Relaxed surfaces of La5Ni2Al3 (Cmcm)

Miller indices refer to the conventional cell with roughly a = 14.3 Å, b = 6.9 Å, c = 10.4 Å. A slab's termination, or an adsorbate's site, needn't be the most stable one. Unless it was free, the lattice is the bulk crystal's, which may come from another functional.

A (110) slab with H added as an adsorbate (12 Al, 1 H, 20 La and 8 Ni atoms), relaxed in RPBE with the first 20 atoms held:
41
Lattice="8.0032 0 0 0 10.581 0 0 0 27.6744" pbc="T T F"
La 6.338 2.645 6.654
Al 1.425 2.645 7.184
La 2.888 5.462 7.26
La 2.888 10.41 7.26
Ni 0.525 0.658 8.363
Ni 0.525 4.633 8.363
Al 6.045 0.142 8.572
Al 6.045 5.149 8.572
La 0.13 7.936 8.748
La 3.735 2.645 9.325
La 4.523 7.936 9.482
La 7.745 2.645 10.196
Al 1.915 5.293 10.339
Al 1.915 10.579 10.339
Ni 7.479 5.949 10.48
Ni 7.479 9.922 10.48
La 4.833 5.314 11.838
Al 6.825 7.936 11.835
La 4.833 10.558 11.838
La 2.056 7.936 12.225
La 2.905 2.642 12.917
La 0.126 0.022 13.334
Al 6.149 2.645 13.343
La 0.128 5.268 13.331
Ni 5.52 0.665 14.702
Ni 5.523 4.625 14.707
Al 3.054 0.031 14.855
Al 3.055 5.259 14.854
La 5.223 7.935 14.982
La 0.527 2.651 15.711
La 1.242 7.931 15.795
La 4.751 2.646 16.41
Al 6.934 5.425 16.611
Al 6.936 10.452 16.609
Ni 4.449 5.939 16.814
Ni 4.453 9.935 16.814
H 2.358 2.647 17.643
La 2.069 0.136 17.955
La 2.071 5.157 17.956
Al 3.562 7.937 17.951
La 6.65 7.939 18.502

A (110) slab with H added as an adsorbate (12 Al, 1 H, 20 La and 8 Ni atoms), relaxed in RPBE with the first 20 atoms held:
41
Lattice="8.0032 0 0 0 10.581 0 0 0 27.6744" pbc="T T F"
La 6.338 2.645 6.654
Al 1.425 2.645 7.184
La 2.888 5.462 7.26
La 2.888 10.41 7.26
Ni 0.525 0.658 8.363
Ni 0.525 4.633 8.363
Al 6.045 0.142 8.572
Al 6.045 5.149 8.572
La 0.13 7.936 8.748
La 3.735 2.645 9.325
La 4.523 7.936 9.482
La 7.745 2.645 10.196
Al 1.915 5.293 10.339
Al 1.915 10.579 10.339
Ni 7.479 5.949 10.48
Ni 7.479 9.922 10.48
La 4.833 5.314 11.838
Al 6.825 7.936 11.835
La 4.833 10.558 11.838
La 2.056 7.936 12.225
La 2.883 2.647 12.956
Al 6.131 2.644 13.328
La 0.117 5.302 13.379
La 0.118 10.568 13.378
Ni 5.49 0.655 14.697
Ni 5.489 4.636 14.69
Al 3.047 5.304 14.801
Al 3.047 10.576 14.806
La 5.228 7.937 15.018
La 0.389 2.644 15.682
La 1.334 7.94 15.959
La 4.819 2.647 16.409
Al 6.907 5.439 16.617
Al 6.907 10.428 16.623
Ni 4.414 5.958 16.787
Ni 4.408 9.919 16.797
La 2.058 0.234 17.835
La 2.059 5.053 17.828
Al 3.623 7.934 18.103
La 6.667 7.932 18.584
H 4.563 7.934 19.568

A (110) slab with CO added as an adsorbate (12 Al, 1 C, 20 La, 8 Ni and 1 O atoms), relaxed in RPBE with the first 20 atoms held:
42
Lattice="8.0032 0 0 0 10.581 0 0 0 27.6744" pbc="T T F"
La 6.338 2.645 6.654
Al 1.425 2.645 7.184
La 2.888 5.462 7.26
La 2.888 10.41 7.26
Ni 0.525 0.658 8.363
Ni 0.525 4.633 8.363
Al 6.045 0.142 8.572
Al 6.045 5.149 8.572
La 0.13 7.936 8.748
La 3.735 2.645 9.325
La 4.523 7.936 9.482
La 7.745 2.645 10.196
Al 1.915 5.293 10.339
Al 1.915 10.579 10.339
Ni 7.479 5.949 10.48
Ni 7.479 9.922 10.48
La 4.833 5.314 11.838
Al 6.825 7.936 11.835
La 4.833 10.558 11.838
La 2.056 7.936 12.225
La 2.902 2.65 12.929
La 0.116 0.058 13.308
Al 6.128 2.643 13.32
La 0.136 5.222 13.276
Ni 5.464 0.682 14.688
Ni 5.496 4.61 14.681
Al 3.017 0.036 14.839
Al 3.039 5.23 14.907
La 5.219 7.918 14.998
La 0.49 2.627 15.678
La 1.232 7.895 15.742
La 4.824 2.652 16.422
Al 6.949 5.407 16.551
Al 6.891 10.457 16.588
Ni 4.399 9.945 16.746
Ni 4.496 5.902 16.791
Al 3.653 7.92 17.846
La 1.966 10.534 18.037
La 1.909 5.359 18.198
C 1.605 7.897 18.334
La 7.001 7.886 18.566
O 1.053 7.178 19.469

A (110) slab with CO added as an adsorbate (12 Al, 1 C, 20 La, 8 Ni and 1 O atoms), relaxed in RPBE with the first 20 atoms held:
42
Lattice="8.0032 0 0 0 10.581 0 0 0 27.6744" pbc="T T F"
La 6.338 2.645 6.654
Al 1.425 2.645 7.184
La 2.888 5.462 7.26
La 2.888 10.41 7.26
Ni 0.525 0.658 8.363
Ni 0.525 4.633 8.363
Al 6.045 0.142 8.572
Al 6.045 5.149 8.572
La 0.13 7.936 8.748
La 3.735 2.645 9.325
La 4.523 7.936 9.482
La 7.745 2.645 10.196
Al 1.915 5.293 10.339
Al 1.915 10.579 10.339
Ni 7.479 5.949 10.48
Ni 7.479 9.922 10.48
La 4.833 5.314 11.838
Al 6.825 7.936 11.835
La 4.833 10.558 11.838
La 2.056 7.936 12.225
La 2.898 2.645 12.891
La 0.103 0.03 13.318
La 0.103 5.26 13.318
Al 6.117 2.645 13.374
Ni 5.461 0.656 14.707
Ni 5.462 4.635 14.707
Al 3.023 0.005 14.878
Al 3.024 5.284 14.877
La 5.211 7.936 14.951
La 0.65 2.645 15.801
La 1.169 7.937 15.867
La 4.689 2.644 16.57
Al 6.918 5.46 16.572
Al 6.918 10.41 16.572
Ni 4.463 5.953 16.805
Ni 4.464 9.918 16.804
C 2.192 2.645 17.509
Al 3.539 7.936 17.899
La 2.227 0.291 18.223
La 2.228 5 18.222
La 6.593 7.935 18.505
O 3.125 2.645 18.584

A (110) slab (12 Al, 20 La and 8 Ni atoms), relaxed in RPBE with the first 20 atoms held:
40
Lattice="8.0032 0 0 0 10.581 0 0 0 27.6744" pbc="T T F"
La 6.338 2.645 6.654
Al 1.425 2.645 7.184
La 2.888 5.462 7.26
La 2.888 10.41 7.26
Ni 0.525 0.658 8.363
Ni 0.525 4.633 8.363
Al 6.045 0.142 8.572
Al 6.045 5.149 8.572
La 0.13 7.936 8.748
La 3.735 2.645 9.325
La 4.523 7.936 9.482
La 7.745 2.645 10.196
Al 1.915 5.293 10.339
Al 1.915 10.579 10.339
Ni 7.479 5.949 10.48
Ni 7.479 9.922 10.48
La 4.833 5.314 11.838
Al 6.825 7.936 11.835
La 4.833 10.558 11.838
La 2.056 7.936 12.225
La 2.901 2.645 12.94
La 0.12 0.02 13.339
Al 6.139 2.645 13.346
La 0.121 5.271 13.339
Ni 5.491 0.658 14.704
Ni 5.492 4.633 14.704
Al 3.044 0.013 14.847
Al 3.045 5.276 14.846
La 5.21 7.936 14.985
La 0.458 2.645 15.688
La 1.215 7.937 15.856
La 4.823 2.644 16.424
Al 6.92 5.438 16.603
Al 6.921 10.433 16.603
Ni 4.428 5.941 16.82
Ni 4.429 9.93 16.819
La 2.072 0.163 17.934
La 2.073 5.128 17.933
Al 3.536 7.936 17.997
La 6.63 7.935 18.528

A (110) slab (12 Al, 20 La and 8 Ni atoms), relaxed in r2SCAN:
40
Lattice="7.9282 0 0 0 10.4416 0 0 0 27.5659" pbc="T T F"
La 6.223 2.61 7.86
Al 1.357 2.61 8.404
La 2.791 5.426 8.562
La 2.791 10.236 8.562
Ni 0.551 0.661 9.635
Ni 0.551 4.559 9.635
Al 6.034 0.144 9.773
Al 6.034 5.077 9.773
La 0.11 7.831 10.002
La 3.669 2.61 10.501
La 4.525 7.831 10.673
La 7.672 2.61 11.405
Al 1.88 0.025 11.608
Al 1.88 5.195 11.608
Ni 7.415 5.876 11.682
Ni 7.415 9.787 11.682
La 4.821 5.226 12.999
Al 6.77 7.831 13.028
La 4.821 10.436 12.999
La 2.043 7.831 13.435
La 2.895 2.61 14.131
Al 6.096 2.61 14.538
La 0.117 0.005 14.567
La 0.117 5.215 14.567
Ni 5.451 0.655 15.884
Ni 5.451 4.566 15.884
Al 3.058 5.246 15.958
Al 3.058 10.416 15.958
La 5.194 7.831 16.161
La 0.413 2.61 16.893
La 1.269 7.831 17.065
La 4.828 2.61 17.564
Al 6.832 5.365 17.793
Al 6.832 10.298 17.793
Ni 4.387 5.882 17.931
Ni 4.387 9.78 17.931
La 2.147 0.205 19.004
La 2.147 5.015 19.004
Al 3.581 7.831 19.162
La 6.643 7.831 19.706

A (110) slab with F added as an adsorbate (12 Al, 1 F, 20 La and 8 Ni atoms), relaxed in r2SCAN with the first 20 atoms held:
41
Lattice="7.9282 0 0 0 10.4416 0 0 0 27.5659" pbc="T T F"
La 6.223 2.61 6.61
Al 1.357 2.61 7.154
La 2.791 5.426 7.312
La 2.791 10.236 7.312
Ni 0.551 0.661 8.385
Ni 0.551 4.559 8.385
Al 6.034 0.144 8.523
Al 6.034 5.077 8.523
La 0.11 7.831 8.752
La 3.669 2.61 9.251
La 4.525 7.831 9.423
La 7.672 2.61 10.155
Al 1.88 0.025 10.358
Al 1.88 5.195 10.358
Ni 7.415 5.876 10.432
Ni 7.415 9.787 10.432
La 4.821 5.226 11.749
La 4.821 10.436 11.749
Al 6.77 7.831 11.778
La 2.043 7.831 12.185
La 2.938 2.614 12.787
La 0.142 0.009 13.305
Al 6.129 2.609 13.286
La 0.139 5.21 13.312
Ni 5.529 0.66 14.648
Ni 5.517 4.563 14.634
Al 3.091 0.034 14.745
Al 3.089 5.197 14.737
La 5.216 7.829 14.916
La 0.533 2.589 15.581
La 1.318 7.843 15.744
La 4.768 2.61 16.259
Al 6.887 5.332 16.546
Al 6.887 10.306 16.555
Ni 4.427 5.855 16.688
Ni 4.423 9.797 16.692
La 2.163 0.132 17.847
F 2.486 2.609 17.751
La 2.147 5.082 17.832
Al 3.653 7.824 17.859
La 6.712 7.818 18.434

A (110) slab with F added as an adsorbate (12 Al, 1 F, 20 La and 8 Ni atoms), relaxed in r2SCAN with the first 20 atoms held:
41
Lattice="7.9282 0 0 0 10.4416 0 0 0 27.5659" pbc="T T F"
La 6.223 2.61 6.61
Al 1.357 2.61 7.154
La 2.791 5.426 7.312
La 2.791 10.236 7.312
Ni 0.551 0.661 8.385
Ni 0.551 4.559 8.385
Al 6.034 0.144 8.523
Al 6.034 5.077 8.523
La 0.11 7.831 8.752
La 3.669 2.61 9.251
La 4.525 7.831 9.423
La 7.672 2.61 10.155
Al 1.88 0.025 10.358
Al 1.88 5.195 10.358
Ni 7.415 5.876 10.432
Ni 7.415 9.787 10.432
La 4.821 5.226 11.749
La 4.821 10.436 11.749
Al 6.77 7.831 11.778
La 2.043 7.831 12.185
La 2.896 2.581 12.872
La 0.143 0.039 13.254
Al 6.089 2.629 13.289
La 0.116 5.199 13.312
Ni 5.402 0.652 14.551
Ni 5.468 4.55 14.699
Al 3.065 5.202 14.707
Al 3.015 10.431 14.783
La 5.192 7.829 14.908
La 0.436 2.672 15.62
La 1.27 7.768 15.731
La 4.814 2.537 16.315
Al 6.849 10.324 16.38
Al 6.816 5.401 16.611
Ni 4.434 9.792 16.643
Ni 4.351 5.871 16.674
La 2.163 5.04 17.775
Al 3.614 7.869 17.805
La 1.786 0.034 17.998
La 6.759 8.083 18.558
F 0.312 9.553 19.599

A (110) slab with F added as an adsorbate (12 Al, 1 F, 20 La and 8 Ni atoms), relaxed in r2SCAN with the first 20 atoms held:
41
Lattice="7.9282 0 0 0 10.4416 0 0 0 27.5659" pbc="T T F"
La 6.223 2.61 6.61
Al 1.357 2.61 7.154
La 2.791 5.426 7.312
La 2.791 10.236 7.312
Ni 0.551 0.661 8.385
Ni 0.551 4.559 8.385
Al 6.034 0.144 8.523
Al 6.034 5.077 8.523
La 0.11 7.831 8.752
La 3.669 2.61 9.251
La 4.525 7.831 9.423
La 7.672 2.61 10.155
Al 1.88 0.025 10.358
Al 1.88 5.195 10.358
Ni 7.415 5.876 10.432
Ni 7.415 9.787 10.432
La 4.821 5.226 11.749
La 4.821 10.436 11.749
Al 6.77 7.831 11.778
La 2.043 7.831 12.185
La 2.889 2.614 12.884
La 0.111 0.008 13.325
Al 6.087 2.611 13.288
La 0.109 5.216 13.328
Ni 5.447 0.653 14.637
Ni 5.447 4.568 14.635
Al 3.061 5.267 14.688
Al 3.059 10.404 14.691
La 5.196 7.835 14.926
La 0.395 2.61 15.63
La 1.23 7.836 15.774
La 4.822 2.61 16.317
Al 6.828 5.343 16.554
Al 6.828 10.319 16.554
Ni 4.373 5.862 16.672
Ni 4.37 9.802 16.675
La 2.093 0.224 17.723
La 2.092 4.995 17.717
Al 3.536 7.83 17.779
La 6.675 7.837 18.711
F 7.042 7.879 20.776
